Relaxed surfaces of Zr3Hf2N4 (C2/m)

Miller indices refer to the conventional cell with roughly a = 10.7 Å, b = 3.2 Å, c = 7.9 Å, beta = 119.7°. A slab's termination, or an adsorbate's site, needn't be the most stable one. Unless it was free, the lattice is the bulk crystal's, which may come from another functional.

A (31-2) slab (10 Hf, 20 N and 15 Zr atoms), relaxed in r2SCAN+rVV10:
45
Lattice="7.2334 0 0 0.0063 7.1859 0 0 0 24.1803" pbc="T T F"
N 5.083 6.525 7.4
N 2.208 0.777 7.485
N 3.597 3.543 7.492
Zr 5.754 4.399 7.539
N 0.75 4.99 7.486
Hf 4.279 1.396 7.631
Zr 0.051 7.082 7.629
Hf 1.532 2.931 7.655
Zr 2.937 5.738 7.654
N 4.326 1.431 9.747
Zr 2.183 0.708 9.838
Zr 6.514 2.113 9.845
N 1.529 2.905 9.787
Hf 3.657 3.596 9.849
Hf 0.747 5.03 9.837
N 2.861 5.698 9.845
Zr 5.108 6.444 9.771
N 0.067 7.154 9.838
Zr 4.372 1.469 12.019
N 2.15 0.656 12.113
N 6.58 2.108 12.11
Zr 1.479 2.855 12.09
N 3.611 3.601 12.071
N 0.808 5.053 12.067
Hf 2.914 5.716 12.101
Hf 0.05 7.179 12.08
Zr 5.82 4.24 12.162
N 0.097 0.011 14.335
Hf 2.211 0.68 14.344
Hf 6.534 2.113 14.332
Zr 3.678 3.597 14.335
Zr 0.776 5.001 14.342
N 2.898 5.741 14.342
N 1.43 2.804 14.394
N 5.865 4.278 14.434
Zr 5.09 6.451 14.409
Hf 1.426 2.778 16.525
Hf 5.913 4.313 16.55
Zr 0.027 7.157 16.526
Zr 4.438 1.31 16.641
Zr 2.914 5.813 16.551
N 2.208 0.719 16.695
N 6.594 2.166 16.688
N 0.75 4.932 16.695
N 5.115 6.37 16.78

A (201) slab (8 Hf, 16 N and 12 Zr atoms), relaxed in r2SCAN+rVV10:
36
Lattice="3.2082 0 0 1.6041 11.5153 0 0 0 27.117" pbc="T T F"
Zr 3.208 1.168 7.648
N 3.208 11.191 7.713
Hf 1.604 9.728 8.264
N 3.208 8.155 8.37
Zr 1.604 6.692 8.873
N 3.208 5.045 9.124
Hf 1.604 3.521 9.364
N 3.208 1.958 9.67
Zr 1.604 0.339 10.058
Zr 3.208 8.582 10.744
N 1.604 7.002 11.009
Hf 3.208 5.483 11.347
N 1.604 3.908 11.515
Zr 3.208 2.345 11.92
N 1.604 0.729 12.326
Hf 1.604 10.681 12.676
N 3.208 9.181 12.939
Zr 1.604 7.588 13.238
Zr 1.604 4.298 13.879
N 3.208 2.705 14.178
Hf 1.604 1.205 14.441
N 1.604 11.157 14.791
Zr 3.208 9.541 15.197
N 1.604 7.978 15.602
Hf 3.208 6.403 15.77
N 1.604 4.884 16.108
Zr 3.208 3.304 16.373
Zr 3.208 0.032 17.059
N 3.208 9.928 17.447
Hf 1.604 8.365 17.753
N 3.208 6.842 17.993
Zr 1.604 5.194 18.244
N 3.208 3.732 18.747
Hf 1.604 2.158 18.853
N 3.208 0.695 19.404
Zr 3.208 10.718 19.469

A (101) slab (10 Hf, 20 N and 15 Zr atoms), relaxed in r2SCAN+rVV10:
45
Lattice="3.2082 0 0 0 16.108 0 0 0 24.2657" pbc="T T F"
N 0 3.187 7.429
N 0 0.032 7.451
N 0 9.775 7.5
Hf 1.604 1.616 7.648
Zr 1.604 4.689 7.631
Zr 1.604 8.187 7.648
N 0 12.908 7.603
Hf 1.604 11.32 7.694
Zr 1.604 14.594 7.678
N 1.604 4.897 9.847
Hf 0 6.439 9.846
N 1.604 11.354 9.776
N 1.604 14.5 9.833
Zr 0 0.002 9.877
Zr 0 3.291 9.86
N 1.604 8.057 9.85
Zr 0 9.709 9.879
Hf 0 12.96 9.881
Hf 1.604 8.075 12.021
N 0 0.125 12.124
Zr 1.604 4.874 12.133
N 0 6.519 12.076
N 0 9.624 12.141
Zr 1.604 11.257 12.114
Hf 1.604 1.674 12.245
N 0 3.23 12.189
Zr 1.604 14.6 12.152
Zr 0 0.04 14.387
N 1.604 1.692 14.416
Hf 0 3.31 14.42
N 1.604 4.852 14.419
Zr 0 6.458 14.406
Zr 0 9.747 14.389
N 1.604 11.356 14.432
Hf 0 12.896 14.385
N 1.604 14.503 14.489
Zr 1.604 1.562 16.618
Zr 1.604 5.06 16.635
Hf 1.604 8.133 16.618
Zr 1.604 11.262 16.587
Hf 1.604 14.536 16.572
N 0 12.949 16.663
N 0 6.562 16.837
N 0 9.717 16.814
N 0 16.081 16.766

A (51-3) slab (12 Hf, 24 N and 18 Zr atoms), relaxed in r2SCAN+rVV10:
54
Lattice="7.2334 0 0 -0.7052 9.6079 0 0 0 24.8355" pbc="T T F"
Hf 4.32 8.632 7.597
N 2.307 8.037 7.702
N 5.104 6.745 7.869
Zr 0.163 7.39 7.94
N 0.745 5.341 8.329
Zr 2.97 6.029 8.336
Zr 5.78 4.758 8.519
N 3.612 3.932 8.651
Hf 1.517 3.398 8.982
N 2.207 1.313 9.337
Hf 4.267 1.972 9.254
Zr 0.042 0.515 9.503
N 4.352 9.463 9.532
Zr 2.191 8.804 9.818
N 0.084 8.043 10.032
Zr 5.115 7.312 10.189
N 2.871 6.619 10.43
Hf 0.771 5.978 10.581
N 1.541 3.883 11.016
Hf 3.684 4.566 10.963
N 4.308 2.452 11.326
Zr 6.512 3.128 11.294
Zr 2.179 1.754 11.621
N 0.046 1.027 11.7
Zr 5.078 0.369 11.781
N 2.165 9.23 12.072
Hf 0.062 8.587 12.2
Hf 2.902 7.169 12.635
N 0.8 6.526 12.764
N 3.624 5.121 13.136
Zr 5.825 5.779 13.054
Zr 1.49 4.394 13.215
Zr 4.391 3.021 13.542
N 6.595 3.696 13.51
N 2.129 2.265 13.819
Hf -0.014 1.582 13.872
Hf 2.898 0.17 14.255
N 0.094 9.137 14.406
Zr 5.083 8.444 14.646
N 2.88 7.713 14.804
Zr 0.773 6.952 15.017
Zr 3.628 5.633 15.333
N 5.846 6.293 15.303
N 1.463 4.835 15.499
Hf 6.636 4.176 15.582
Hf 2.152 2.75 15.854
N 0.058 2.216 16.184
Zr 5.123 1.39 16.316
Zr 0.7 0.12 16.499
N 2.925 0.807 16.507
Zr 2.801 8.366 16.895
N 5.094 9.011 16.966
N 0.657 7.719 17.134
Hf 5.878 7.124 17.239

A (31-3) slab (12 Hf, 24 N and 18 Zr atoms), relaxed in r2SCAN+rVV10:
54
Lattice="7.1859 0 0 2.1422 8.2655 0 0 0 26.4502" pbc="T T F"
Zr 4.426 2.266 7.584
N 6.455 2.853 7.739
Hf 1.295 3.443 7.978
N 3.543 4.157 8.039
Zr 5.73 4.858 8.445
N 7.934 5.474 8.418
Hf 2.866 6.076 8.731
N 4.923 6.902 8.719
Zr 7.065 7.493 8.983
Zr 2.248 0.617 9.412
N 4.339 1.411 9.601
Hf 6.436 2.078 9.853
N 1.368 2.849 9.985
Zr 3.58 3.464 10.272
N 5.781 4.113 10.486
Hf 7.874 4.89 10.702
N 2.839 5.56 10.778
Zr 5.014 6.285 11.036
Zr 2.172 7.662 11.454
N 2.192 0.116 11.654
Hf 4.303 0.816 11.803
N 6.436 1.508 12.06
Zr 1.436 2.161 12.187
N 3.627 2.805 12.477
Hf 5.769 3.532 12.641
N 7.881 4.217 12.811
Zr 2.828 4.955 12.948
Zr 7.235 6.332 13.502
N 2.181 7.07 13.64
Hf 4.293 7.755 13.809
N 4.292 0.216 13.973
Zr 6.484 0.86 14.263
N 1.484 1.513 14.39
Hf 3.617 2.205 14.647
N 5.728 2.905 14.796
Zr 7.89 3.625 14.997
Zr 5.048 5.002 15.414
N 7.223 5.727 15.672
Hf 2.188 6.396 15.748
N 4.282 7.173 15.965
Zr 6.482 7.823 16.178
N 6.552 0.172 16.466
Hf 1.484 0.944 16.597
N 3.581 1.61 16.849
Zr 5.672 2.404 17.039
Zr 2.997 3.794 17.467
N 5.139 4.385 17.732
Hf 7.196 5.21 17.719
N 2.128 5.813 18.033
Zr 4.332 6.429 18.005
N 6.519 7.13 18.411
Hf 8.767 7.844 18.472
N 1.465 0.169 18.711
Zr 3.494 0.756 18.866

A (31-1) slab (10 Hf, 20 N and 15 Zr atoms), relaxed in r2SCAN+rVV10:
45
Lattice="7.2334 0 0 2.1407 6.8597 0 0 0 26.5077" pbc="T T F"
Zr 7.685 4.538 7.545
N 7.698 6.636 7.726
Hf 5.657 1.893 8.116
N 5.658 4.216 8.204
Zr 5.699 6.487 8.64
N 3.63 1.913 8.719
Hf 3.658 4.158 8.999
N 3.572 6.374 9.221
Zr 1.468 1.737 9.411
Zr 8.663 6.279 9.756
N 6.438 1.737 10.064
Hf 6.485 3.996 10.403
N 6.398 6.234 10.678
Zr 4.304 1.648 10.912
N 4.344 3.935 11.054
Hf 4.294 6.173 11.406
N 2.162 1.536 11.589
Zr 2.129 3.765 11.884
Zr 7.203 1.539 12.2
N 7.171 3.788 12.501
Hf 7.191 5.999 12.773
N 4.992 1.374 13.05
Zr 5.037 3.671 13.254
N 5.081 5.968 13.457
Hf 2.882 1.342 13.735
N 2.902 3.553 14.006
Zr 2.87 5.802 14.307
Zr 7.944 3.577 14.624
N 7.911 5.805 14.919
Hf 5.779 1.169 15.102
N 5.729 3.406 15.454
Zr 5.769 5.694 15.596
N 3.675 1.107 15.829
Hf 3.588 3.345 16.105
N 3.635 5.604 16.444
Zr 1.41 1.062 16.751
Zr 8.605 5.604 17.097
N 6.501 0.967 17.287
Hf 6.416 3.183 17.508
N 6.443 5.429 17.788
Zr 4.374 0.855 17.868
N 4.415 3.125 18.304
Hf 4.416 5.448 18.391
N 2.375 0.705 18.782
Zr 2.388 2.803 18.963

A (001) slab (4 Hf, 8 N and 6 Zr atoms), relaxed in r2SCAN+rVV10:
18
Lattice="3.2082 0 0 -1.6041 5.3366 0 0 0 27.3813" pbc="T T F"
Zr 0 2.931 7.69
N 1.604 4.381 8.178
Hf 1.604 0.389 8.865
N 0 1.891 9.568
Zr 1.604 3.389 10.317
N 0 4.916 10.907
Hf 0 1.005 11.573
N 1.604 2.358 12.336
Zr 0 3.841 12.96
Zr 1.604 1.495 14.422
N 0 2.978 15.045
Hf 1.604 4.331 15.809
N 1.604 0.42 16.474
Zr 0 1.948 17.064
N 1.604 3.446 17.813
Hf 0 4.947 18.516
N 0 0.956 19.203
Zr 1.604 2.405 19.692

A (203) slab (12 Hf, 24 N and 18 Zr atoms), relaxed in r2SCAN+rVV10:
54
Lattice="3.2082 0 0 1.6041 21.0544 0 0 0 25.1451" pbc="T T F"
Zr 1.604 17.875 7.609
N 3.208 19.446 7.588
Hf 1.604 20.927 7.997
N 1.604 1.453 8.112
N 1.604 4.642 8.323
Zr 3.208 3.097 8.378
Hf 3.208 6.172 8.72
N 1.604 7.761 8.671
Zr 3.208 9.202 9.021
Zr 3.208 12.556 9.319
N 1.604 14.125 9.318
Hf 3.208 15.645 9.475
N 1.604 17.332 9.679
Zr 3.208 19.025 9.944
N 1.604 20.688 10.075
Hf 1.604 1.205 10.37
N 3.208 2.735 10.511
Zr 1.604 4.338 10.733
Zr 1.604 7.562 11.117
N 3.208 9.175 11.212
Hf 1.604 10.696 11.431
N 3.208 12.286 11.508
Zr 1.604 13.926 11.667
N 3.208 15.561 11.685
Hf 1.604 17.119 11.826
N 3.208 18.63 12.168
Zr 1.604 20.251 12.336
Zr 3.208 2.578 12.809
N 1.604 4.2 12.977
Hf 3.208 5.711 13.319
N 1.604 7.268 13.46
Zr 3.208 8.903 13.478
N 1.604 10.543 13.638
Hf 3.208 12.133 13.714
N 1.604 13.654 13.934
Zr 3.208 15.268 14.028
Zr 3.208 18.492 14.412
N 1.604 20.095 14.634
Hf 1.604 0.57 14.775
N 3.208 2.142 15.07
Zr 1.604 3.804 15.201
N 3.208 5.498 15.466
Hf 1.604 7.184 15.671
N 3.208 8.704 15.827
Zr 1.604 10.273 15.826
Zr 1.604 13.627 16.124
Hf 1.604 16.658 16.425
N 3.208 15.068 16.474
N 3.208 18.188 16.822
Zr 1.604 19.733 16.767
N 1.604 0.322 17.033
Hf 3.208 1.903 17.148
Zr 3.208 4.954 17.536
N 1.604 3.383 17.558

A (31-4) slab (14 Hf, 28 N and 21 Zr atoms), relaxed in r2SCAN+rVV10:
63
Lattice="7.1859 0 0 -2.8952 9.781 0 0 0 27.692" pbc="T T F"
Zr -0.687 4.292 7.695
N 1.399 4.754 7.927
Hf 3.412 5.323 8.26
N -1.513 6.041 8.479
Zr 0.679 6.624 9.007
N 2.88 7.237 9.106
Zr 4.41 2.423 9.208
N -0.715 3.074 9.474
Hf -2.182 7.776 9.53
N -0.125 8.572 9.695
Hf 1.377 3.62 9.835
Zr 2.006 9.098 10.049
N 3.533 4.341 10.134
Zr -1.458 4.956 10.577
Zr 2.235 0.601 10.78
N 0.753 5.475 10.86
N 4.355 1.29 11.149
Hf 2.838 6.18 11.224
Hf 6.455 1.957 11.448
N 4.96 6.881 11.458
N 1.385 2.601 11.834
Zr -0.038 7.481 11.837
Zr 3.58 3.195 12.117
N 5.776 3.77 12.529
Zr 4.331 8.762 12.544
Hf 0.72 4.46 12.847
N -0.699 9.413 12.867
Hf 4.296 0.283 13.16
N 2.844 5.101 13.157
Zr 4.991 5.777 13.438
N 6.435 0.916 13.517
Zr 1.441 1.514 13.846
N 3.633 2.112 14.175
Zr 2.182 7.032 14.254
Hf 5.772 2.745 14.532
N 4.329 7.708 14.535
N 0.686 3.396 14.825
Hf -0.733 8.349 14.845
Zr 2.842 4.046 15.148
N 1.397 9.038 15.163
Zr 3.593 9.613 15.575
N 1.498 0.427 15.858
Zr 0.025 5.328 15.855
Hf 3.613 1.071 16.244
N 2.213 5.928 16.234
N 5.714 1.738 16.544
Hf 4.336 6.629 16.468
N -0.765 7.333 16.832
Zr 0.647 2.427 16.912
Zr 1.445 7.853 17.115
Zr 5.167 3.711 17.643
N 3.64 8.468 17.558
Hf -1.389 9.189 17.857
N 0.112 4.237 17.997
Hf 2.169 5.033 18.162
N 0.702 9.735 18.218
Zr 5.658 0.605 18.484
N 4.294 5.571 18.586
Zr -0.691 6.185 18.685
N 1.5 6.768 19.213
Hf 3.761 7.486 19.432
N -1.411 8.054 19.765
Zr 0.674 8.517 19.997

A (11-1) slab (8 Hf, 16 N and 12 Zr atoms), relaxed in r2SCAN+rVV10:
36
Lattice="5.5724 0 0 -0.9317 7.1731 0 0 0 26.236" pbc="T T F"
Hf 4.496 2.09 7.687
N 3.65 3.991 7.871
Zr 2.793 6.038 8.153
N 2.889 1.068 8.402
Zr 1.882 3.174 8.781
N 0.947 5.236 8.914
Zr 1.09 0.144 9.216
N -0.081 2.221 9.549
Hf 4.725 4.301 9.821
Hf 3.711 1.243 10.517
N 2.838 3.248 10.77
Zr 1.872 5.361 11.053
N 1.876 0.293 11.356
Zr 0.911 2.333 11.619
N -0.022 4.379 11.917
Zr 4.713 6.478 12.25
N 4.619 1.398 12.549
Hf 3.745 3.405 12.825
Hf 2.774 0.419 13.411
N 1.9 2.425 13.687
Zr 0.874 4.518 13.986
N 0.037 6.617 14.319
Zr 0.036 1.49 14.617
N 4.643 3.531 14.88
Zr 3.715 5.636 15.183
N 3.681 0.575 15.466
Hf 2.808 2.58 15.719
Hf 0.862 6.696 16.415
N 1.027 1.603 16.687
Zr -0.143 3.68 17.02
N 4.64 5.76 17.322
Zr 4.637 0.65 17.455
N 3.63 2.755 17.834
Zr 2.794 4.959 18.083
N 1.937 7.006 18.365
Hf 2.023 1.733 18.549

A (20-1) slab (6 Hf, 12 N and 9 Zr atoms), relaxed in r2SCAN+rVV10:
27
Lattice="3.2082 0 0 1.6041 7.0533 0 0 0 29.5839" pbc="T T F"
Hf 3.209 2.314 7.619
N 3.209 4.343 8.106
Zr 3.209 6.534 8.52
N 1.604 1.858 8.963
Zr 1.604 4.057 9.593
N 1.604 6.274 10.085
Zr 3.208 1.472 10.546
N 3.208 3.721 11.2
Hf 3.208 5.88 11.622
Hf 1.605 3.344 12.75
N 1.604 5.494 13.186
Zr 3.208 0.71 13.801
N 3.208 2.976 14.23
Zr 3.208 5.178 14.792
N 1.604 0.327 15.354
Zr 1.604 2.593 15.783
N 1.604 4.862 16.398
Hf 1.604 7.012 16.834
Hf 3.208 4.476 17.962
N 3.208 6.636 18.384
Zr 1.604 1.831 19.038
N 1.604 4.082 19.499
Zr 1.604 6.299 19.991
N 3.208 1.445 20.62
Zr 3.208 3.822 21.064
N 3.208 6.013 21.478
Hf 1.604 0.989 21.965
